Relaxed structures from a DFT study of Al substituting for Si at the (110) twin boundary in MnP-type NiSi

They can include metastable forms and reference structures, such as a clean host or a free molecule. Learned potentials proposed many of the starting structures, and made any amorphous part.

A periodic cell (AlNi48Si47), relaxed in r2SCAN:
96
Lattice="10.2221 0 0 0 10.034 0 0 0 11.1379" pbc="T T T"
Si 0.916 4.181 0.448
Si 0.916 7.526 0.449
Si 6.037 0.836 0.469
Si 6.023 4.181 0.457
Si 6.023 7.526 0.457
Al 0.912 0.836 0.555
Ni 2.521 5.853 1.049
Ni 7.619 5.853 1.047
Ni 7.622 2.522 1.054
Ni 2.548 2.571 1.056
Ni 2.548 9.137 1.056
Ni 7.622 9.185 1.054
Ni 5.079 2.51 1.73
Ni 5.075 5.853 1.732
Ni 10.187 5.853 1.728
Ni 5.079 9.196 1.729
Ni 10.14 2.612 1.768
Ni 10.14 9.095 1.768
Si 3.45 0.837 2.276
Si 8.611 0.837 2.288
Si 3.482 4.198 2.337
Si 8.555 4.209 2.341
Si 3.482 7.509 2.336
Si 8.555 7.498 2.341
Si 1.634 2.521 3.226
Si 6.752 2.501 3.248
Si 1.634 9.185 3.225
Si 6.753 9.205 3.248
Si 1.648 5.853 3.253
Si 6.745 5.854 3.258
Ni 0.045 0.837 3.817
Ni 5.135 0.837 3.821
Ni 5.154 4.18 3.845
Ni 5.154 7.527 3.845
Ni 0.035 4.206 3.851
Ni 0.035 7.502 3.851
Ni 2.585 0.836 4.494
Ni 7.713 0.836 4.505
Ni 2.596 4.177 4.522
Ni 7.699 4.178 4.526
Ni 2.596 7.53 4.522
Ni 7.699 7.529 4.526
Si 4.191 2.501 5.1
Si 9.313 2.51 5.094
Si 4.195 5.853 5.109
Si 9.3 5.854 5.124
Si 4.191 9.206 5.101
Si 9.313 9.197 5.095
Si 0.914 0.836 6.023
Si 6.026 0.836 6.017
Si 0.913 4.184 6.036
Si 6.02 4.179 6.04
Si 0.913 7.522 6.036
Si 6.019 7.528 6.04
Ni 2.513 2.505 6.62
Ni 7.628 2.506 6.613
Ni 2.516 5.854 6.623
Ni 7.619 5.854 6.626
Ni 2.513 9.203 6.62
Ni 7.628 9.2 6.613
Ni 5.071 2.502 7.296
Ni 10.184 2.508 7.295
Ni 5.069 5.854 7.305
Ni 10.181 5.853 7.308
Ni 5.071 9.205 7.297
Ni 10.185 9.198 7.295
Si 3.472 0.837 7.889
Si 8.58 0.837 7.88
Si 3.467 4.175 7.886
Si 8.579 4.179 7.885
Si 3.467 7.532 7.886
Si 8.579 7.529 7.885
Si 1.631 2.492 8.833
Si 6.756 2.506 8.811
Si 1.646 5.853 8.815
Si 6.753 5.854 8.819
Si 1.631 9.214 8.834
Si 6.756 9.2 8.811
Ni 0.023 0.837 9.391
Ni 5.162 0.837 9.404
Ni 0.039 4.19 9.396
Ni 5.153 4.179 9.399
Ni 0.039 7.518 9.396
Ni 5.153 7.529 9.399
Ni 2.63 0.837 10.069
Ni 7.71 0.837 10.084
Ni 2.599 4.181 10.077
Ni 7.708 4.176 10.082
Ni 2.599 7.525 10.078
Ni 7.708 7.531 10.082
Si 4.203 2.508 10.669
Si 9.315 2.516 10.679
Si 4.202 5.854 10.668
Si 9.304 5.854 10.671
Si 4.203 9.199 10.669
Si 9.315 9.192 10.679

A periodic cell (AlNi72Si71), relaxed in r2SCAN with the first 24 atoms held:
144
Lattice="5.5689 6.1081 0 -5.5689 6.1081 0 0 0 25.0817" pbc="T T T"
Ni -0.311 5.533 0.007
Ni -0.311 11.641 0.007
Si -0.963 3.313 0.412
Si -0.963 9.421 0.412
Si -1.763 7.01 0.972
Si 3.806 7.011 0.972
Ni 0.387 1.621 1.335
Ni -2.457 4.832 1.305
Ni 3.112 4.832 1.305
Ni 0.387 7.729 1.335
Si -4.619 5.471 1.932
Si 0.95 5.47 1.932
Si -1.834 2.417 23.15
Si -1.834 8.524 23.15
Ni -2.398 4.675 23.747
Ni 3.171 4.675 23.747
Ni 0.327 1.778 23.777
Ni 0.327 7.886 23.777
Si 1.022 3.957 24.109
Si 1.022 10.065 24.109
Si -3.747 6.367 24.67
Si 1.822 6.367 24.67
Ni -3.096 8.587 25.075
Ni 2.473 8.587 25.075
Si 1.889 3.083 2.239
Si 1.89 9.191 2.24
Ni -0.348 3.762 2.733
Ni -0.346 9.869 2.734
Ni -3.113 6.901 2.863
Ni 2.456 6.901 2.865
Si -0.904 1.535 3.274
Si -0.905 7.642 3.273
Si -1.854 5.168 3.638
Si 3.719 5.168 3.634
Ni -2.44 2.943 4.2
Ni -5.224 5.924 4.164
Ni 0.344 5.923 4.165
Ni -2.44 9.051 4.198
Si 0.941 3.664 4.651
Si 0.943 9.774 4.653
Si -3.711 7.342 5.092
Si 1.859 7.342 5.094
Ni -0.341 1.964 5.537
Ni -0.34 8.074 5.533
Ni -3.123 5.085 5.585
Ni 2.448 5.085 5.575
Si -0.926 5.803 6.076
Si 4.647 5.799 6.075
Si -1.862 3.364 6.466
Si -1.859 9.475 6.464
Ni 0.334 4.079 6.95
Ni -2.444 7.203 7.005
Ni 3.129 7.2 7.01
Ni 0.341 10.188 6.956
Si 0.929 7.936 7.449
Si 0.927 1.83 7.456
Si -3.73 5.503 7.888
Si 1.828 5.502 7.862
Ni -0.345 6.23 8.341
Ni 5.23 6.23 8.34
Ni 2.442 3.247 8.373
Ni 2.446 9.352 8.378
Si -0.924 4.007 8.909
Si -0.926 10.111 8.905
Si -1.88 7.638 9.263
Si 3.708 7.64 9.277
Ni 0.345 2.286 9.689
Ni 3.125 5.419 9.732
Ni 0.323 8.376 9.671
Ni -2.438 5.416 9.796
Si -4.699 6.084 10.32
Si 0.919 6.091 10.298
Si 1.881 3.719 10.625
Si 1.843 9.825 10.601
Ni -0.307 4.331 11.238
Ni -3.163 7.535 11.197
Ni 2.375 7.616 11.168
Ni -0.293 10.387 11.236
Si -1.02 2.152 11.582
Si -1.021 8.245 11.577
Si -1.817 5.844 12.12
Al 3.716 5.849 12.13
Ni -2.467 3.64 12.535
Ni 0.322 6.672 12.539
Ni 0.357 0.601 12.556
Ni 3.079 3.564 12.57
Si 0.968 8.898 12.945
Si 0.959 2.786 12.967
Si -3.802 5.207 13.513
Si 1.733 5.173 13.522
Ni -0.397 4.478 13.883
Ni -3.088 7.378 13.858
Ni 2.448 7.387 13.862
Ni -0.37 10.584 13.872
Si -0.929 6.739 14.472
Si 4.638 6.75 14.46
Si -1.898 3.021 14.786
Si -1.87 9.127 14.79
Ni 0.345 2.345 15.289
Ni 0.355 8.453 15.282
Ni -2.447 5.319 15.405
Ni 3.121 5.315 15.375
Si 0.904 4.574 15.82
Si 0.909 10.684 15.813
Si -3.711 7.048 16.179
Si 1.861 7.042 16.182
Ni 2.444 3.167 16.739
Ni -0.34 6.297 16.713
Ni 5.226 6.296 16.701
Ni 2.44 9.275 16.744
Si -0.944 2.444 17.2
Si -0.94 8.552 17.198
Si -1.857 4.876 17.633
Si 3.71 4.88 17.62
Ni 0.342 4.144 18.078
Ni -2.445 7.132 18.128
Ni 3.124 7.134 18.132
Ni 0.342 10.254 18.075
Si -4.644 6.417 18.614
Si 0.927 6.417 18.618
Si 1.863 2.745 19.006
Si 1.86 8.855 19.009
Ni -0.336 2.029 19.5
Ni -3.125 5.018 19.548
Ni 2.446 5.016 19.544
Ni -0.336 8.137 19.499
Si -0.926 4.287 19.99
Si -0.925 10.395 19.988
Si -1.842 6.718 20.43
Si 3.727 6.717 20.431
Ni -2.439 2.868 20.917
Ni -5.224 5.996 20.882
Ni 0.345 5.996 20.883
Ni -2.438 8.975 20.916
Si 0.934 2.114 21.445
Si 0.933 8.222 21.445
Si -3.69 4.588 21.808
Si 1.881 4.588 21.807
Ni -0.328 3.846 22.217
Ni -0.329 9.954 22.218
Ni -3.131 6.815 22.348
Ni 2.437 6.815 22.348
Si -0.895 6.136 22.843
Si 4.674 6.137 22.842

A periodic cell (AlNi72Si71), relaxed in r2SCAN with the first 24 atoms held:
144
Lattice="5.5689 6.1081 0 -5.5689 6.1081 0 0 0 25.0817" pbc="T T T"
Ni -0.311 5.533 0.007
Ni -0.311 11.641 0.007
Si -0.963 3.313 0.412
Si -0.963 9.421 0.412
Si -1.763 7.01 0.972
Si 3.806 7.011 0.972
Ni 0.387 1.621 1.335
Ni -2.457 4.832 1.305
Ni 3.112 4.832 1.305
Ni 0.387 7.729 1.335
Si -4.619 5.471 1.932
Si 0.95 5.47 1.932
Si -1.834 2.417 23.15
Si -1.834 8.524 23.15
Ni -2.398 4.675 23.747
Ni 3.171 4.675 23.747
Ni 0.327 1.778 23.777
Ni 0.327 7.886 23.777
Si 1.022 3.957 24.109
Si 1.022 10.065 24.109
Si -3.747 6.367 24.67
Si 1.822 6.367 24.67
Ni -3.096 8.587 25.075
Ni 2.473 8.587 25.075
Si 1.889 3.084 2.241
Si 1.888 9.192 2.24
Ni -0.347 3.761 2.732
Ni -0.347 9.871 2.735
Ni -3.114 6.905 2.859
Ni 2.457 6.902 2.861
Si -0.906 1.537 3.272
Si -0.906 7.649 3.274
Si -1.855 5.169 3.629
Si 3.717 5.17 3.637
Ni -2.442 2.945 4.196
Ni -5.227 5.924 4.162
Ni 0.348 5.93 4.152
Ni -2.44 9.053 4.201
Si 0.943 3.673 4.651
Si 0.939 9.773 4.654
Si -3.722 7.348 5.083
Si 1.86 7.346 5.089
Ni -0.344 1.973 5.53
Ni -0.337 8.074 5.544
Ni -3.128 5.087 5.576
Ni 2.451 5.091 5.582
Si -0.943 5.798 6.033
Si 4.652 5.807 6.078
Si -1.857 3.374 6.466
Si -1.859 9.483 6.468
Ni 0.337 4.088 6.941
Ni -2.456 7.217 6.981
Ni 3.139 7.215 6.996
Ni 0.346 10.196 6.962
Si 0.925 1.838 7.449
Si 0.953 7.943 7.453
Si -3.712 5.514 7.886
Si 1.839 5.515 7.878
Ni -0.375 6.252 8.229
Ni 5.234 6.237 8.344
Ni 2.44 3.251 8.38
Ni 2.462 9.369 8.381
Si -0.893 4.016 8.915
Si -0.94 10.133 8.894
Si -1.856 7.637 9.248
Si 3.667 7.62 9.279
Ni 0.335 8.436 9.644
Ni 0.326 2.252 9.688
Ni -2.401 5.412 9.806
Ni 3.13 5.397 9.802
Si -4.656 6.08 10.301
Al 0.776 6.087 10.296
Si 1.842 3.684 10.619
Si 1.863 9.805 10.618
Ni -3.137 7.53 11.204
Ni 2.4 7.553 11.24
Ni -0.307 10.437 11.238
Ni -0.322 4.226 11.31
Si -1.034 2.099 11.585
Si -0.979 8.247 11.551
Si -1.782 5.825 12.128
Si 3.736 5.822 12.106
Ni 0.315 0.548 12.547
Ni 3.112 3.604 12.538
Ni -2.468 3.612 12.561
Ni 0.314 6.701 12.622
Si 0.964 2.781 12.947
Si 0.975 8.904 12.962
Si -3.796 5.197 13.515
Si 1.772 5.193 13.504
Ni -0.381 4.485 13.89
Ni -3.122 7.377 13.858
Ni 2.47 7.375 13.865
Ni -0.381 10.59 13.884
Si -0.973 6.742 14.497
Si 4.629 6.738 14.472
Si -1.882 3.019 14.795
Si -1.893 9.131 14.785
Ni 0.348 2.344 15.283
Ni 0.345 8.442 15.272
Ni -2.461 5.308 15.418
Ni 3.117 5.314 15.407
Si 0.911 4.573 15.819
Si 0.902 10.671 15.82
Si -3.719 7.045 16.187
Si 1.852 7.043 16.183
Ni 2.442 3.164 16.746
Ni -0.345 6.289 16.718
Ni 5.225 6.29 16.71
Ni 2.441 9.268 16.747
Si -0.94 2.437 17.201
Si -0.94 8.547 17.195
Si -1.858 4.868 17.641
Si 3.713 4.871 17.635
Ni 0.342 4.139 18.079
Ni -2.448 7.129 18.13
Ni 3.122 7.128 18.129
Ni 0.341 10.248 18.081
Si -4.645 6.411 18.62
Si 0.926 6.411 18.621
Si 1.861 2.742 19.01
Si 1.862 8.85 19.01
Ni -0.336 2.025 19.502
Ni 2.445 5.013 19.549
Ni -0.336 8.132 19.499
Ni -3.125 5.014 19.552
Si -0.924 4.284 19.994
Si -0.925 10.392 19.993
Si -1.842 6.715 20.432
Si 3.726 6.715 20.431
Ni -2.439 2.865 20.919
Ni -5.225 5.994 20.886
Ni 0.344 5.995 20.886
Ni -2.439 8.973 20.917
Si 0.933 2.112 21.447
Si 0.932 8.22 21.446
Si -3.689 4.586 21.81
Si 1.881 4.586 21.809
Ni -0.328 3.845 22.22
Ni -0.329 9.953 22.22
Ni -3.131 6.814 22.349
Ni 2.438 6.814 22.349
Si -0.895 6.136 22.844
Si 4.674 6.136 22.844

A periodic cell (AlNi72Si71), relaxed in r2SCAN with the first 24 atoms held:
144
Lattice="5.5689 6.1081 0 -5.5689 6.1081 0 0 0 25.0817" pbc="T T T"
Ni -0.311 5.533 0.007
Ni -0.311 11.641 0.007
Si -0.963 3.313 0.412
Si -0.963 9.421 0.412
Si -1.763 7.01 0.972
Si 3.806 7.011 0.972
Ni 0.387 1.621 1.335
Ni -2.457 4.832 1.305
Ni 3.112 4.832 1.305
Ni 0.387 7.729 1.335
Si -4.619 5.471 1.932
Si 0.95 5.47 1.932
Si -1.834 2.417 23.15
Si -1.834 8.524 23.15
Ni -2.398 4.675 23.747
Ni 3.171 4.675 23.747
Ni 0.327 1.778 23.777
Ni 0.327 7.886 23.777
Si 1.022 3.957 24.109
Si 1.022 10.065 24.109
Si -3.747 6.367 24.67
Si 1.822 6.367 24.67
Ni -3.096 8.587 25.075
Ni 2.473 8.587 25.075
Si 1.89 3.084 2.239
Si 1.888 9.192 2.24
Ni -0.346 3.763 2.731
Ni -0.348 9.872 2.736
Ni -3.113 6.904 2.855
Ni 2.455 6.903 2.862
Si -0.909 1.539 3.273
Si -0.904 7.643 3.27
Si -1.85 5.172 3.632
Si 3.714 5.171 3.641
Ni -2.441 2.948 4.198
Ni -5.23 5.926 4.158
Ni 0.35 5.925 4.162
Ni -2.437 9.055 4.197
Si 0.946 3.672 4.649
Si 0.946 9.783 4.651
Si 1.859 7.346 5.093
Si -3.731 7.351 5.066
Ni -0.345 1.975 5.532
Ni -0.332 8.084 5.525
Ni -3.121 5.093 5.57
Ni 2.455 5.087 5.593
Si -0.926 5.814 6.065
Si 4.655 5.817 6.083
Si -1.863 3.379 6.461
Si -1.832 9.484 6.467
Ni 0.327 4.097 6.93
Ni -2.446 7.224 6.926
Ni 3.129 7.219 7
Ni 0.363 10.218 6.956
Si 0.951 1.843 7.443
Si 0.906 7.951 7.464
Si -3.667 5.524 7.897
Si 1.826 5.546 7.876
Ni 2.407 3.348 8.307
Ni -0.336 6.209 8.324
Ni 5.255 6.23 8.348
Ni 2.453 9.348 8.374
Si -0.908 3.994 8.9
Si -0.932 10.11 8.892
Al -2.004 7.635 9.26
Si 3.701 7.628 9.264
Ni 0.357 2.254 9.679
Ni 0.326 8.375 9.688
Ni 3.128 5.412 9.799
Ni -2.432 5.333 9.85
Si -4.646 6.074 10.315
Si 0.872 6.084 10.296
Si 1.873 3.666 10.595
Si 1.827 9.773 10.614
Ni -0.301 4.304 11.237
Ni 2.402 7.525 11.21
Ni -0.328 10.426 11.232
Ni -3.204 7.525 11.333
Si -1.015 2.134 11.57
Si -1.027 8.241 11.574
Si -1.798 5.833 12.117
Si 3.744 5.833 12.121
Ni -2.465 3.623 12.531
Ni 3.102 3.623 12.549
Ni 0.296 0.552 12.568
Ni 0.318 6.675 12.563
Si 0.963 8.898 12.949
Si 0.966 2.783 12.96
Si -3.795 5.204 13.51
Si 1.769 5.198 13.52
Ni -0.382 4.483 13.877
Ni -3.123 7.384 13.902
Ni 2.453 7.381 13.858
Ni -0.378 10.59 13.88
Si -0.951 6.741 14.481
Si 4.614 6.745 14.482
Si -1.89 3.024 14.782
Si -1.883 9.136 14.792
Ni 0.342 2.348 15.285
Ni 0.348 8.454 15.276
Ni -2.458 5.313 15.412
Ni 3.113 5.315 15.414
Si 0.903 4.574 15.82
Si 0.903 10.681 15.819
Si -3.724 7.046 16.194
Si 1.849 7.048 16.184
Ni 2.441 3.167 16.747
Ni -0.346 6.293 16.713
Ni 5.222 6.293 16.714
Ni 2.44 9.276 16.743
Si -0.944 2.442 17.2
Si -0.94 8.55 17.198
Si -1.859 4.874 17.638
Si 3.711 4.873 17.639
Ni 0.34 4.142 18.08
Ni -2.448 7.133 18.13
Ni 3.12 7.132 18.129
Ni 0.34 10.251 18.081
Si -4.646 6.414 18.622
Si 0.923 6.415 18.62
Si 1.86 2.745 19.011
Si 1.861 8.853 19.009
Ni -0.337 2.028 19.502
Ni -0.337 8.136 19.502
Ni -3.126 5.017 19.551
Ni 2.443 5.016 19.551
Si -0.927 4.287 19.993
Si -0.926 10.394 19.994
Si -1.843 6.718 20.432
Si 3.725 6.717 20.431
Ni -2.44 2.867 20.918
Ni -5.226 5.996 20.886
Ni 0.343 5.996 20.885
Ni -2.44 8.975 20.919
Si 0.933 2.113 21.448
Si 0.932 8.222 21.446
Si -3.69 4.587 21.81
Si 1.879 4.588 21.81
Ni -0.329 3.846 22.219
Ni -0.329 9.954 22.22
Ni -3.132 6.815 22.349
Ni 2.437 6.815 22.349
Si -0.895 6.137 22.844
Si 4.673 6.137 22.844

A periodic cell (AlNi72Si71), relaxed in r2SCAN with the first 24 atoms held:
144
Lattice="5.5689 6.1081 0 -5.5689 6.1081 0 0 0 25.0817" pbc="T T T"
Ni -0.311 5.533 0.007
Ni -0.311 11.641 0.007
Si -0.963 3.313 0.412
Si -0.963 9.421 0.412
Si -1.763 7.01 0.972
Si 3.806 7.011 0.972
Ni 0.387 1.621 1.335
Ni -2.457 4.832 1.305
Ni 3.112 4.832 1.305
Ni 0.387 7.729 1.335
Si -4.619 5.471 1.932
Si 0.95 5.47 1.932
Si -1.834 2.417 23.15
Si -1.834 8.524 23.15
Ni -2.398 4.675 23.747
Ni 3.171 4.675 23.747
Ni 0.327 1.778 23.777
Ni 0.327 7.886 23.777
Si 1.022 3.957 24.109
Si 1.022 10.065 24.109
Si -3.747 6.367 24.67
Si 1.822 6.367 24.67
Ni -3.096 8.587 25.075
Ni 2.473 8.587 25.075
Si 1.887 3.085 2.236
Si 1.889 9.193 2.24
Ni -0.349 3.765 2.733
Ni -0.347 9.873 2.734
Ni -3.114 6.904 2.86
Ni 2.455 6.904 2.864
Si -0.909 1.541 3.272
Si -0.906 7.645 3.27
Si -1.852 5.173 3.636
Si 3.716 5.173 3.635
Ni -2.441 2.95 4.199
Ni -5.227 5.932 4.161
Ni 0.345 5.93 4.165
Ni -2.441 9.057 4.19
Si 0.941 3.672 4.648
Si 0.945 9.784 4.65
Si -3.716 7.352 5.086
Si 1.859 7.35 5.095
Ni -0.346 1.975 5.532
Ni -0.336 8.084 5.526
Ni -3.122 5.096 5.58
Ni 2.443 5.095 5.579
Si -0.929 5.817 6.072
Si 4.641 5.816 6.071
Si -1.844 9.489 6.44
Si -1.861 3.377 6.466
Ni 0.328 4.097 6.947
Ni -2.445 7.219 6.989
Ni 3.118 7.21 7.015
Ni 0.341 10.208 6.95
Si 0.927 1.847 7.445
Si 0.921 7.961 7.455
Si -3.726 5.526 7.878
Si 1.809 5.519 7.881
Ni 2.443 3.273 8.305
Ni -0.372 6.269 8.336
Ni 5.236 6.252 8.323
Ni 2.439 9.384 8.37
Si -0.899 4.035 8.931
Si -0.961 10.137 8.89
Si -1.939 7.667 9.275
Si 3.714 7.704 9.254
Ni 0.329 2.268 9.682
Ni 3.158 5.53 9.723
Ni 0.297 8.398 9.684
Ni -2.453 5.418 9.799
Si -4.692 6.088 10.293
Si 0.89 6.108 10.278
Al 1.955 3.734 10.619
Si 1.825 9.815 10.608
Ni -0.333 4.351 11.242
Ni -3.179 7.503 11.247
Ni 2.399 7.568 11.196
Ni -0.359 10.437 11.225
Si -1.01 2.163 11.572
Si -1.043 8.256 11.585
Si -1.823 5.834 12.134
Si 3.709 5.83 12.092
Ni 0.291 0.55 12.543
Ni -2.48 3.619 12.536
Ni 0.312 6.674 12.535
Ni 3.139 3.607 12.656
Si 0.982 2.766 12.94
Si 0.963 8.884 12.956
Si -3.809 5.195 13.515
Si 1.746 5.183 13.497
Ni 2.456 7.36 13.84
Ni -0.391 4.462 13.87
Ni -3.097 7.362 13.86
Ni -0.364 10.571 13.896
Si -0.928 6.72 14.476
Si 4.618 6.725 14.462
Si -1.894 3.004 14.779
Si -1.864 9.1 14.826
Ni 0.345 2.325 15.27
Ni 0.36 8.434 15.29
Ni -2.448 5.302 15.403
Ni 3.113 5.286 15.382
Si 0.904 4.553 15.811
Si 0.917 10.667 15.823
Si -3.712 7.035 16.177
Si 1.866 7.022 16.178
Ni -0.337 6.277 16.711
Ni 5.227 6.279 16.701
Ni 2.448 9.257 16.743
Ni 2.441 3.152 16.753
Si -0.935 2.428 17.193
Si -0.936 8.534 17.206
Si -1.855 4.861 17.633
Si 3.712 4.866 17.626
Ni 0.343 4.131 18.078
Ni -2.447 7.117 18.128
Ni 3.127 7.121 18.128
Ni 0.344 10.24 18.079
Si -4.646 6.403 18.615
Si 0.929 6.405 18.617
Si 1.863 2.733 19.012
Si 1.866 8.843 19.009
Ni -0.335 2.019 19.498
Ni -3.123 5.008 19.548
Ni 2.448 5.006 19.546
Ni -0.333 8.126 19.501
Si -0.922 4.279 19.991
Si -0.923 10.386 19.991
Si -1.842 6.71 20.43
Si 3.726 6.71 20.43
Ni -2.438 2.862 20.918
Ni -5.224 5.99 20.883
Ni 0.346 5.99 20.883
Ni -2.438 8.969 20.918
Si 0.932 2.109 21.446
Si 0.933 8.217 21.447
Si -3.687 4.584 21.808
Si 1.882 4.584 21.808
Ni -0.327 3.843 22.218
Ni -0.327 9.951 22.219
Ni -3.13 6.812 22.349
Ni 2.439 6.812 22.349
Si -0.893 6.135 22.843
Si 4.675 6.135 22.843

A periodic cell (AlNi72Si71), relaxed in r2SCAN with the first 24 atoms held:
144
Lattice="5.5689 6.1081 0 -5.5689 6.1081 0 0 0 25.0817" pbc="T T T"
Ni -0.311 5.533 0.007
Ni -0.311 11.641 0.007
Si -0.963 3.313 0.412
Si -0.963 9.421 0.412
Si -1.763 7.01 0.972
Si 3.806 7.011 0.972
Ni 0.387 1.621 1.335
Ni -2.457 4.832 1.305
Ni 3.112 4.832 1.305
Ni 0.387 7.729 1.335
Si -4.619 5.471 1.932
Si 0.95 5.47 1.932
Si -1.834 2.417 23.15
Si -1.834 8.524 23.15
Ni -2.398 4.675 23.747
Ni 3.171 4.675 23.747
Ni 0.327 1.778 23.777
Ni 0.327 7.886 23.777
Si 1.022 3.957 24.109
Si 1.022 10.065 24.109
Si -3.747 6.367 24.67
Si 1.822 6.367 24.67
Ni -3.096 8.587 25.075
Ni 2.473 8.587 25.075
Si 1.888 3.084 2.239
Si 1.888 9.192 2.24
Ni -0.348 3.763 2.734
Ni -0.347 9.871 2.736
Ni -3.113 6.902 2.862
Ni 2.455 6.902 2.863
Si -0.907 1.537 3.272
Si -0.906 7.644 3.272
Si -1.854 5.169 3.638
Si 3.716 5.17 3.638
Ni -2.443 2.946 4.198
Ni -5.226 5.926 4.162
Ni 0.342 5.924 4.165
Ni -2.442 9.053 4.196
Si 0.941 3.668 4.652
Si 0.939 9.779 4.656
Si -3.713 7.345 5.09
Si 1.857 7.344 5.087
Ni -0.343 1.967 5.53
Ni -0.344 8.078 5.529
Ni -3.124 5.088 5.583
Ni 2.447 5.086 5.584
Si -0.927 5.808 6.077
Si 4.646 5.8 6.074
Si -1.858 3.37 6.462
Si -1.862 9.475 6.464
Ni 0.335 4.088 6.952
Ni -2.449 7.204 7.006
Ni 3.126 7.202 6.999
Ni 0.331 10.186 6.968
Si 0.921 1.829 7.446
Si 0.934 7.934 7.435
Si -3.73 5.504 7.886
Si 1.835 5.51 7.888
Ni -0.347 6.234 8.342
Ni 5.216 6.228 8.335
Ni 2.426 3.26 8.359
Ni 2.446 9.363 8.368
Si -0.933 4.011 8.903
Si -0.947 10.107 8.923
Si -1.896 7.645 9.261
Si 3.683 7.64 9.262
Ni 0.342 8.385 9.623
Ni 0.323 2.277 9.668
Ni -2.443 5.408 9.809
Ni 3.116 5.418 9.807
Si -4.681 6.09 10.283
Si 0.876 6.094 10.313
Si 1.859 3.679 10.614
Si 1.813 9.806 10.605
Ni -0.316 4.319 11.239
Ni -3.214 7.53 11.198
Ni 2.391 7.549 11.208
Ni -0.335 10.497 11.212
Si -1.018 2.146 11.561
Al -1.021 8.255 11.615
Si -1.81 5.844 12.128
Si 3.728 5.855 12.142
Ni 0.305 0.565 12.546
Ni -2.467 3.629 12.521
Ni 3.061 3.668 12.561
Ni 0.349 6.628 12.58
Si 0.965 2.784 12.948
Si 1.004 8.867 12.965
Si -3.807 5.194 13.495
Si 1.76 5.188 13.553
Ni -3.094 7.372 13.823
Ni -0.374 10.56 13.849
Ni -0.388 4.466 13.889
Ni 2.481 7.36 13.866
Si -0.935 6.736 14.465
Si 4.637 6.723 14.478
Si -1.885 3.012 14.783
Si -1.885 9.12 14.771
Ni 0.353 2.334 15.274
Ni 0.356 8.442 15.288
Ni -2.453 5.311 15.392
Ni 3.126 5.3 15.415
Si 0.904 4.558 15.83
Si 0.908 10.673 15.802
Si -3.707 7.04 16.17
Si 1.86 7.034 16.186
Ni 2.449 3.154 16.741
Ni -0.341 6.287 16.709
Ni 5.233 6.286 16.709
Ni 2.446 9.268 16.738
Si -0.936 2.435 17.196
Si -0.937 8.543 17.195
Si -1.856 4.868 17.627
Si 3.718 4.866 17.636
Ni 0.345 4.137 18.081
Ni -2.444 7.125 18.124
Ni 3.127 7.125 18.129
Ni 0.346 10.244 18.071
Si -4.641 6.41 18.616
Si 0.928 6.408 18.619
Si 1.866 2.739 19.007
Si 1.866 8.848 19.006
Ni -0.333 2.023 19.499
Ni -3.121 5.012 19.545
Ni -0.332 8.131 19.498
Ni 2.449 5.011 19.55
Si -0.924 4.283 19.991
Si -0.919 10.389 19.989
Si -1.841 6.714 20.428
Si 3.73 6.714 20.431
Ni -2.437 2.864 20.916
Ni -5.222 5.993 20.883
Ni 0.346 5.993 20.884
Ni -2.436 8.972 20.917
Si 0.935 2.111 21.445
Si 0.935 8.219 21.445
Si -3.687 4.585 21.807
Si 1.882 4.585 21.809
Ni -0.327 3.844 22.218
Ni -0.326 9.952 22.218
Ni -3.129 6.813 22.348
Ni 2.44 6.813 22.348
Si -0.894 6.136 22.843
Si 4.676 6.136 22.843
